Relaxed crystal structures

In2MoO3 (Pm), relaxed in r2SCAN:
{"group": "Pm", "cell": {"a": 5.129, "b": 5.556, "c": 7.333, "beta": 108.35}, "sites": [["In", "1a", 0, 0, 0], ["In", "1a", 0.2881, 0, 0.6026], ["In", "1b", 0.2977, 0.5, 0.6191], ["In", "1b", 0.9679, 0.5, 0.9712], ["Mo", "2c", 0.6664, 0.2665, 0.2966], ["O", "1a", 0.4497, 0, 0.1204], ["O", "1a", 0.6323, 0, 0.482], ["O", "1a", 0.9636, 0, 0.3051], ["O", "1b", 0.4183, 0.5, 0.1157], ["O", "1b", 0.6556, 0.5, 0.5065], ["O", "1b", 0.9778, 0.5, 0.3079]]}

In2MoO3 (P3), relaxed in r2SCAN:
{"group": "P3", "cell": {"a": 5.727, "c": 34.116}, "sites": [["O", "1a", 0, 0, 0.0023], ["O", "1b", "1/3", "2/3", 0], ["O", "1c", "2/3", "1/3", 0.0039], ["In", "3d", 0.3327, -0.0041, 0.0452], ["In", "3d", 0.6699, 0.0033, 0.9555], ["Mo", "3d", 0.1477, 0.8524, 0.228], ["O", "1a", 0, 0, 0.2701], ["O", "3d", 0.4921, 0.5078, 0.2607], ["O", "1b", "1/3", "2/3", 0.1993], ["O", "3d", 0.8395, 0.1603, 0.1912], ["In", "1b", "1/3", "2/3", 0.3143], ["In", "1c", "2/3", "1/3", 0.3017], ["In", "1a", 0, 0, 0.1301], ["In", "1c", "2/3", "1/3", 0.1481], ["Mo", "3d", 0.1483, 0.8517, 0.4979], ["O", "1a", 0, 0, 0.54], ["O", "3d", 0.4928, 0.5072, 0.53], ["O", "1b", "1/3", "2/3", 0.469], ["O", "3d", 0.8406, 0.1594, 0.4607], ["In", "1b", "1/3", "2/3", 0.5854], ["In", "1c", "2/3", "1/3", 0.5725], ["In", "1a", 0, 0, 0.4035], ["In", "1c", "2/3", "1/3", 0.4174], ["Mo", "3d", 0.1485, 0.8515, 0.7723], ["O", "1a", 0, 0, 0.8143], ["O", "3d", 0.4936, 0.5063, 0.804], ["O", "1b", "1/3", "2/3", 0.7432], ["O", "3d", 0.841, 0.159, 0.7347], ["In", "1b", "1/3", "2/3", 0.8605], ["In", "1c", "2/3", "1/3", 0.8471], ["In", "1a", 0, 0, 0.679], ["In", "1c", "2/3", "1/3", 0.692]]}

In2MoO3 (P3), relaxed in r2SCAN:
{"group": "P3", "cell": {"a": 5.739, "c": 28.813}, "sites": [["O", "3d", 0.2981, -0.0002, 0], ["In", "1a", 0, 0, 0.0511], ["In", "1a", 0, 0, 0.9478], ["In", "1b", "1/3", "2/3", 0.028], ["In", "1c", "2/3", "1/3", 0.9693], ["Mo", "3d", 0.5206, 0.4805, 0.132], ["O", "1c", "2/3", "1/3", 0.0826], ["O", "3d", 0.1741, 0.8144, 0.0903], ["O", "1b", "1/3", "2/3", 0.1643], ["O", "3d", 0.834, 0.1636, 0.1719], ["In", "1a", 0, 0, 0.2226], ["Mo", "3d", 0.5175, 0.4828, 0.3027], ["O", "1c", "2/3", "1/3", 0.254], ["O", "3d", 0.1682, 0.8315, 0.2679], ["O", "1b", "1/3", "2/3", 0.3372], ["O", "3d", 0.8232, 0.1756, 0.3491], ["In", "1a", 0, 0, 0.3943], ["In", "1c", "2/3", "1/3", 0.4103], ["In", "3d", 0.3031, -0.0333, 0.4911], ["In", "3d", 0.6651, -0.0009, 0.5862], ["In", "3d", 0.3393, 0.0269, 0.6797], ["In", "1b", "1/3", "2/3", 0.7592], ["In", "1a", 0, 0, 0.7746], ["Mo", "3d", 0.4801, 0.5226, 0.8675], ["O", "1b", "1/3", "2/3", 0.9173], ["O", "3d", 0.8154, 0.1733, 0.9093], ["O", "1c", "2/3", "1/3", 0.8354], ["O", "3d", 0.1759, 0.8184, 0.8193]]}

In2MoO3 (P-1), relaxed in r2SCAN:
{"group": "P-1", "cell": {"a": 4.957, "b": 5.173, "c": 8.943, "alpha": 92.1, "beta": 89.81, "gamma": 121.43}, "sites": [["Mo", "2i", 0.2884, 0.6451, -0.0018], ["O", "2i", 0.3585, -0.0081, 0.1205], ["O", "2i", 0.0089, 0.363, 0.1511], ["O", "2i", 0.6548, 0.6436, 0.1172], ["In", "2i", 0.0089, -0.0025, 0.2726], ["In", "2i", 0.3439, 0.6703, 0.4602]]}

In2MoO3 (P-1), relaxed in r2SCAN:
{"group": "P-1", "cell": {"a": 8.507, "b": 9.926, "c": 54.29, "alpha": 90.7, "beta": 86.51, "gamma": 149}, "sites": [["In", "1b", 0, 0, 0.5], ["In", "1g", 0, 0.5, 0.5], ["In", "2i", 0.0006, 0.2506, 0], ["In", "2i", 0.0238, 0.4335, 0.5745], ["In", "2i", 0.0553, 0.123, 0.3602], ["In", "2i", 0.0551, 0.6209, 0.3573], ["In", "2i", 0.0606, 0.2757, 0.9102], ["In", "2i", 0.0608, 0.7759, 0.9102], ["In", "2i", 0.0691, 0.053, 0.4377], ["In", "2i", 0.1216, 0.3018, 0.8206], ["In", "2i", 0.1215, 0.8018, 0.8205], ["In", "2i", 0.1802, 0.3262, 0.7316], ["In", "2i", 0.1809, 0.8262, 0.7316], ["In", "2i", 0.2256, 0.847, 0.679], ["In", "2i", 0.2266, 0.3487, 0.6788], ["In", "2i", 0.2921, 0.9821, 0.5243], ["In", "2i", 0.3027, 0.9198, 0.5883], ["In", "2i", 0.3281, 0.5431, 0.4461], ["In", "2i", 0.3342, 0.4762, 0.5272], ["In", "2i", 0.3384, 0.4178, 0.5957], ["In", "2i", 0.354, 0.6025, 0.3876], ["In", "2i", 0.3715, 0.0949, 0.3903], ["In", "2i", 0.3903, 0.035, 0.4614], ["In", "2i", 0.4186, 0.1409, 0.3327], ["In", "2i", 0.4247, 0.6444, 0.3311], ["Mo", "2i", 0.2041, 0.1853, 0.2245], ["Mo", "2i", 0.2046, 0.6855, 0.2245], ["Mo", "2i", 0.2643, 0.2112, 0.1347], ["Mo", "2i", 0.2642, 0.7112, 0.1347], ["Mo", "2i", 0.325, 0.2369, 0.0449], ["Mo", "2i", 0.3251, 0.7372, 0.0449], ["Mo", "2i", 0.3855, 0.2628, 0.9551], ["Mo", "2i", 0.3861, 0.7631, 0.9551], ["Mo", "2i", 0.4466, 0.2888, 0.8653], ["Mo", "2i", 0.4465, 0.7888, 0.8653], ["Mo", "2i", 0.4923, 0.1856, 0.2245], ["Mo", "2i", 0.4918, 0.6853, 0.2245], ["O", "2i", 0.0252, 0.4399, 0.9749], ["O", "2i", 0.0253, 0.9398, 0.9749], ["O", "2i", 0.0353, 0.5858, 0.9353], ["O", "2i", 0.0357, 0.0861, 0.9352], ["O", "2i", 0.0861, 0.4656, 0.8851], ["O", "2i", 0.0861, 0.9656, 0.8851], ["O", "2i", 0.0964, 0.1118, 0.8455], ["O", "2i", 0.0964, 0.6119, 0.8455], ["O", "2i", 0.1463, 0.4894, 0.795], ["O", "2i", 0.1462, 0.9892, 0.7949], ["O", "2i", 0.1602, 0.1375, 0.7554], ["O", "2i", 0.1602, 0.6375, 0.7554], ["O", "2i", 0.1944, 0.3621, 0.2446], ["O", "2i", 0.1951, 0.8625, 0.2446], ["O", "2i", 0.2054, 0.0336, 0.2012], ["O", "2i", 0.2062, 0.5343, 0.2011], ["O", "2i", 0.2526, 0.3882, 0.1545], ["O", "2i", 0.2526, 0.8881, 0.1545], ["O", "2i", 0.2689, 0.0621, 0.1113], ["O", "2i", 0.2687, 0.562, 0.1113], ["O", "2i", 0.3133, 0.4141, 0.0647], ["O", "2i", 0.3131, 0.9139, 0.0648], ["O", "2i", 0.3281, 0.0865, 0.0216], ["O", "2i", 0.3306, 0.589, 0.0215], ["O", "2i", 0.3741, 0.4399, 0.9749], ["O", "2i", 0.3738, 0.9398, 0.9749], ["O", "2i", 0.3888, 0.6123, 0.9318], ["O", "2i", 0.3904, 0.1138, 0.9317], ["O", "2i", 0.4343, 0.4655, 0.8851], ["O", "2i", 0.4344, 0.9656, 0.8851], ["O", "2i", 0.452, 0.1405, 0.8419], ["O", "2i", 0.4521, 0.6407, 0.8419], ["O", "2i", 0.4715, 0.3183, 0.2492], ["O", "2i", 0.4716, 0.8185, 0.2493], ["O", "2i", 0.492, 0.4895, 0.7949], ["O", "2i", 0.4916, 0.9891, 0.7949]]}

In2MoO3 (P-1), relaxed in r2SCAN:
{"group": "P-1", "cell": {"a": 7.931, "b": 5.789, "c": 9.635, "alpha": 73.3, "beta": 92.93, "gamma": 78.6}, "sites": [["In", "1a", 0, 0, 0], ["Mo", "2i", 0.6375, 0.3668, -0.0114], ["Mo", "2i", 0.6325, 0.8232, -0.0096], ["O", "2i", 0.771, 0.002, 0.1075], ["O", "2i", 0.7818, 0.4936, 0.1171], ["O", "2i", 0.8417, 0.3452, 0.859], ["O", "2i", 0.8428, 0.8671, 0.8548], ["O", "2i", 0.5362, 0.1871, 0.8492], ["O", "2i", 0.5116, 0.7025, 0.8385], ["In", "2i", 0.0224, 0.3839, 0.2414], ["In", "1g", 0, 0.5, 0.5], ["In", "2i", 0.2723, 0.7778, 0.3261], ["In", "2i", 0.3328, 0.0585, 0.6736]]}

In2MoO3 (P3), relaxed in r2SCAN:
{"group": "P3", "cell": {"a": 5.731, "c": 39.394}, "sites": [["O", "3d", 0.2976, 0.0005, 0], ["In", "1a", 0, 0, 0.0376], ["In", "1a", 0, 0, 0.9621], ["In", "1b", "1/3", "2/3", 0.0209], ["In", "1c", "2/3", "1/3", 0.9785], ["Mo", "3d", 0.5205, 0.4805, 0.097], ["O", "1c", "2/3", "1/3", 0.0609], ["O", "3d", 0.1742, 0.8156, 0.0666], ["O", "1b", "1/3", "2/3", 0.1208], ["O", "3d", 0.8338, 0.1641, 0.1264], ["In", "1a", 0, 0, 0.1631], ["Mo", "3d", 0.5174, 0.4827, 0.2221], ["O", "1c", "2/3", "1/3", 0.1866], ["O", "3d", 0.1679, 0.8321, 0.1968], ["O", "1b", "1/3", "2/3", 0.2476], ["O", "3d", 0.8222, 0.1776, 0.2568], ["In", "1a", 0, 0, 0.2844], ["In", "1c", "2/3", "1/3", 0.3033], ["O", "1a", 0, 0, 0.3357], ["In", "3d", 0.3361, -0.0101, 0.3697], ["In", "1a", 0, 0, 0.4342], ["In", "1b", "1/3", "2/3", 0.4441], ["In", "1c", "2/3", "1/3", 0.4439], ["In", "3d", 0.6735, -0.0029, 0.5114], ["In", "3d", 0.3458, 0.0047, 0.5811], ["In", "1a", 0, 0, 0.6431], ["In", "1b", "1/3", "2/3", 0.6495], ["In", "1c", "2/3", "1/3", 0.6916], ["In", "1a", 0, 0, 0.7147], ["Mo", "3d", 0.4812, 0.5187, 0.778], ["O", "1b", "1/3", "2/3", 0.8138], ["O", "3d", 0.8289, 0.1712, 0.8039], ["O", "1c", "2/3", "1/3", 0.7502], ["O", "3d", 0.1724, 0.8278, 0.7465], ["In", "1a", 0, 0, 0.8361], ["Mo", "3d", 0.4804, 0.5206, 0.9028], ["O", "1b", "1/3", "2/3", 0.939], ["O", "3d", 0.8151, 0.1744, 0.9335], ["O", "1c", "2/3", "1/3", 0.8793], ["O", "3d", 0.1636, 0.8343, 0.8736]]}

In5Mo6O19 (P321), relaxed in r2SCAN:
{"group": "P321", "cell": {"a": 5.724, "c": 12.754}, "sites": [["O", "3e", 0.2956, 0, 0], ["In", "2c", 0, 0, 0.1167], ["In", "2d", "1/3", "2/3", 0.064], ["Mo", "6g", 0.5202, 0.4807, 0.3006], ["O", "2d", "1/3", "2/3", 0.8113], ["O", "6g", 0.1739, 0.8171, 0.2077], ["O", "2d", "1/3", "2/3", 0.3747], ["O", "6g", 0.8317, 0.1663, 0.3938], ["In", "1b", 0, 0, 0.5]]}

InMo2O6 (C2/m), relaxed in r2SCAN:
{"group": "C2/m", "cell": {"a": 5.104, "b": 8.506, "c": 4.865, "beta": 92.85}, "sites": [["In", "2a", 0, 0, 0], ["Mo", "4h", 0, 0.3552, 0.5], ["O", "4i", 0.344, 0, 0.76], ["O", "8j", 0.1824, 0.1741, 0.2797]]}

In2MoO3 (P3), relaxed in r2SCAN:
{"group": "P3", "cell": {"a": 5.771, "c": 31.177}, "sites": [["O", "3d", 0.2877, 0.0385, 0], ["In", "1a", 0, 0, 0.0473], ["In", "1a", 0, 0, 0.9538], ["In", "1c", "2/3", "1/3", 1.0054], ["Mo", "3d", 0.5165, 0.4842, 0.124], ["O", "1c", "2/3", "1/3", 0.078], ["O", "3d", 0.1671, 0.8299, 0.0929], ["O", "1b", "1/3", "2/3", 0.1569], ["O", "3d", 0.8237, 0.1757, 0.1648], ["In", "1a", 0, 0, 0.1983], ["In", "1a", 0, 0, 0.2858], ["Mo", "3d", 0.481, 0.5192, 0.3653], ["O", "1b", "1/3", "2/3", 0.4108], ["O", "3d", 0.8238, 0.1753, 0.4015], ["O", "1c", "2/3", "1/3", 0.3344], ["O", "3d", 0.1691, 0.8305, 0.3267], ["In", "1a", 0, 0, 0.445], ["In", "1c", "2/3", "1/3", 0.4594], ["In", "3d", 0.3028, 0.9657, 0.5329], ["In", "3d", 0.6648, -0.0024, 0.6203], ["In", "3d", 0.3388, 0.0398, 0.7068], ["In", "1b", "1/3", "2/3", 0.7773], ["In", "1a", 0, 0, 0.7926], ["Mo", "3d", 0.4844, 0.5168, 0.8753], ["O", "1b", "1/3", "2/3", 0.9198], ["O", "3d", 0.8323, 0.1644, 0.9056], ["O", "1c", "2/3", "1/3", 0.8431], ["O", "3d", 0.1764, 0.8209, 0.8316]]}

In2MoO3 (P1), relaxed in r2SCAN:
{"group": "P1", "cell": {"a": 5.724, "b": 5.738, "c": 28.988, "alpha": 86.19, "beta": 84.36, "gamma": 60.15}, "sites": [["In", "1a", 0, 0, 0], ["In", "1a", 0.0152, 0.504, 0.4652], ["In", "1a", 0.0748, 0.0209, 0.8294], ["In", "1a", 0.0957, 0.2556, 0.5628], ["In", "1a", 0.1524, 0.037, 0.658], ["In", "1a", 0.2072, 0.2958, 0.2912], ["In", "1a", 0.2869, 0.0208, 0.3939], ["In", "1a", 0.3233, 0.3317, 0.0218], ["In", "1a", 0.3688, 0.777, 0.4922], ["In", "1a", 0.4477, 0.5158, 0.5935], ["In", "1a", 0.5797, 0.5036, 0.334], ["In", "1a", 0.6315, 0.6576, 0.0799], ["In", "1a", 0.6555, 0.2447, 0.4355], ["In", "1a", 0.7387, 0.0018, 0.5325], ["In", "1a", 0.8199, 0.722, 0.6379], ["In", "1a", 0.8763, 0.9744, 0.2739], ["In", "1a", 0.9337, 0.7543, 0.3682], ["In", "1a", 0.954, 0.9899, 0.1035], ["Mo", "1a", 0.1503, 0.5131, 0.7423], ["Mo", "1a", 0.4347, 0.9371, 0.1902], ["Mo", "1a", 0.4382, 0.4975, 0.1904], ["Mo", "1a", 0.5554, 0.9701, 0.9181], ["Mo", "1a", 0.5562, 0.5294, 0.9181], ["Mo", "1a", 0.5932, 0.0709, 0.7427], ["Mo", "1a", 0.5942, 0.5133, 0.7423], ["Mo", "1a", 0.8747, 0.5019, 0.1904], ["Mo", "1a", 0.9962, 0.5305, 0.9181], ["O", "1a", 0.0736, 0.1499, 0.2303], ["O", "1a", 0.0759, 0.6214, 0.2313], ["O", "1a", 0.1913, 0.1888, 0.9592], ["O", "1a", 0.2015, 0.6477, 0.9593], ["O", "1a", 0.2618, 0.1971, 0.7839], ["O", "1a", 0.2632, 0.6901, 0.7837], ["O", "1a", 0.2637, 0.3159, 0.1574], ["O", "1a", 0.2678, 0.0045, 0.0509], ["O", "1a", 0.2979, 0.796, 0.1417], ["O", "1a", 0.3837, 0.3466, 0.8856], ["O", "1a", 0.3871, 0.8468, 0.8774], ["O", "1a", 0.4686, 0.3698, 0.6927], ["O", "1a", 0.4798, 0.8631, 0.7034], ["O", "1a", 0.5472, 0.1468, 0.2303], ["O", "1a", 0.5599, 0.641, 0.2406], ["O", "1a", 0.6607, 0.1791, 0.9592], ["O", "1a", 0.6781, 0.2845, 0.0509], ["O", "1a", 0.6808, 0.6712, 0.9676], ["O", "1a", 0.7507, 0.8108, 0.1417], ["O", "1a", 0.7571, 0.1974, 0.7839], ["O", "1a", 0.7641, 0.3454, 0.1417], ["O", "1a", 0.7646, 0.6954, 0.7758], ["O", "1a", 0.8864, 0.8491, 0.8775], ["O", "1a", 0.888, 0.3485, 0.8774], ["O", "1a", 0.9536, 0.3903, 0.7022], ["O", "1a", 0.9535, 0.8631, 0.7034], ["O", "1a", 0.9875, 0.695, 0.0509]]}

In2MoO3 (P1), relaxed in r2SCAN:
{"group": "P1", "cell": {"a": 5.75, "b": 5.766, "c": 28.442, "alpha": 86.48, "beta": 92.54, "gamma": 60.13}, "sites": [["In", "1a", 0, 0, 0], ["In", "1a", 0.3443, 0.3217, 0.0235], ["In", "1a", 0.7073, 0.6217, 0.0829], ["In", "1a", 0.0515, 0.944, 0.1059], ["In", "1a", 0.1351, 0.8527, 0.2792], ["In", "1a", 0.4815, 0.1703, 0.2987], ["In", "1a", 0.8769, 0.3724, 0.3341], ["In", "1a", 0.216, 0.6223, 0.376], ["In", "1a", 0.606, 0.8251, 0.4021], ["In", "1a", 0.9351, 0.1061, 0.4384], ["In", "1a", 0.3359, 0.2871, 0.4687], ["In", "1a", 0.6747, 0.5504, 0.5085], ["In", "1a", 0.0573, 0.7696, 0.5316], ["In", "1a", 0.4023, 0.0221, 0.5723], ["In", "1a", 0.8056, 0.2148, 0.6097], ["In", "1a", 0.1522, 0.5334, 0.629], ["In", "1a", 0.574, 0.7705, 0.8136], ["In", "1a", 0.9133, 0.0974, 0.8252], ["Mo", "1a", 0.618, 0.4132, 0.1949], ["Mo", "1a", 0.6141, 0.8532, 0.1947], ["Mo", "1a", 0.0542, 0.4178, 0.1949], ["Mo", "1a", 0.4351, 0.5247, 0.9104], ["Mo", "1a", 0.4301, 0.0963, 0.9104], ["Mo", "1a", 0.0014, 0.5292, 0.9104], ["Mo", "1a", 0.6675, 0.9681, 0.7118], ["Mo", "1a", 0.6673, 0.5397, 0.712], ["Mo", "1a", 0.2385, 0.9677, 0.7117], ["O", "1a", 0.3191, 0.9735, 0.0526], ["O", "1a", 0.7316, 0.2647, 0.0526], ["O", "1a", 0.0271, 0.6778, 0.0525], ["O", "1a", 0.4314, 0.7332, 0.1453], ["O", "1a", 0.8841, 0.7482, 0.1453], ["O", "1a", 0.8983, 0.2824, 0.1453], ["O", "1a", 0.412, 0.2465, 0.1613], ["O", "1a", 0.2915, 0.0487, 0.2355], ["O", "1a", 0.2943, 0.5188, 0.2363], ["O", "1a", 0.7643, 0.045, 0.2351], ["O", "1a", 0.786, 0.5357, 0.246], ["O", "1a", 0.1531, 0.2121, 0.9603], ["O", "1a", 0.1696, 0.6596, 0.9604], ["O", "1a", 0.6176, 0.1966, 0.9603], ["O", "1a", 0.6374, 0.7003, 0.9414], ["O", "1a", 0.7593, 0.9022, 0.8671], ["O", "1a", 0.7621, 0.4212, 0.8669], ["O", "1a", 0.2806, 0.8988, 0.8671], ["O", "1a", 0.2641, 0.4107, 0.8599], ["O", "1a", 0.3918, 0.6459, 0.7589], ["O", "1a", 0.3926, 0.1087, 0.7588], ["O", "1a", 0.8568, 0.6461, 0.759], ["O", "1a", 0.8774, 0.137, 0.7517], ["O", "1a", -0.009, 0.337, 0.6712], ["O", "1a", -0.0081, 0.8716, 0.6705], ["O", "1a", 0.5272, 0.3374, 0.6716], ["O", "1a", 0.5002, 0.8513, 0.6597]]}

In2MoO3 (P21/c), relaxed in r2SCAN:
{"group": "P2_1/c", "cell": {"a": 27.861, "b": 5.117, "c": 5.521, "beta": 90.81}, "sites": [["In", "4e", 0.0379, 0.0112, 0.2526], ["In", "4e", 0.137, 0.0945, 0.2682], ["In", "4e", 0.1878, 0.5954, 0.2751], ["In", "4e", 0.2848, 0.0137, 0.7085], ["Mo", "4e", 0.376, 0.5111, 0.8632], ["Mo", "4e", 0.4545, 0.0099, 0.1559], ["O", "4e", 0.0038, 0.75, 0.0003], ["O", "4e", 0.3099, 0.1388, 0.3629], ["O", "4e", 0.3511, 0.7048, 0.1584], ["O", "4e", 0.3949, 0.2136, 0.078], ["O", "4e", 0.4356, 0.7107, 0.9378], ["O", "4e", 0.4803, 0.1902, 0.8466]]}
